Relaxed structures from a DFT study of gaseous ReO3; name: rhenium trioxide

They can include metastable forms and fragments. An ion may have rearranged or come apart. Learned potentials proposed many of the starting structures.

The neutral form of ReO3 (3 O and 1 Re atoms, doublet), relaxed in ωB97X-D3(BJ):
4
pbc="F F F"
Re -0.076 0.204 0.143
O 0.346 0.946 -1.32
O 1.211 -0.405 1.063
O -1.48 -0.745 0.114

The cation of ReO3 (3 O and 1 Re atoms, charge +1, singlet), relaxed in ωB97X-D3(BJ):
4
pbc="F F F"
Re -0.142 0.367 0.265
O 0.346 0.837 -1.258
O 1.146 -0.443 0.946
O -1.35 -0.761 0.047

The anion of ReO3 (3 O and 1 Re atoms, charge -1, singlet), relaxed in ωB97X-D3(BJ):
4
pbc="F F F"
Re 0 0 0
O 0.318 1.114 -1.275
O 1.232 -0.373 1.145
O -1.55 -0.741 0.131
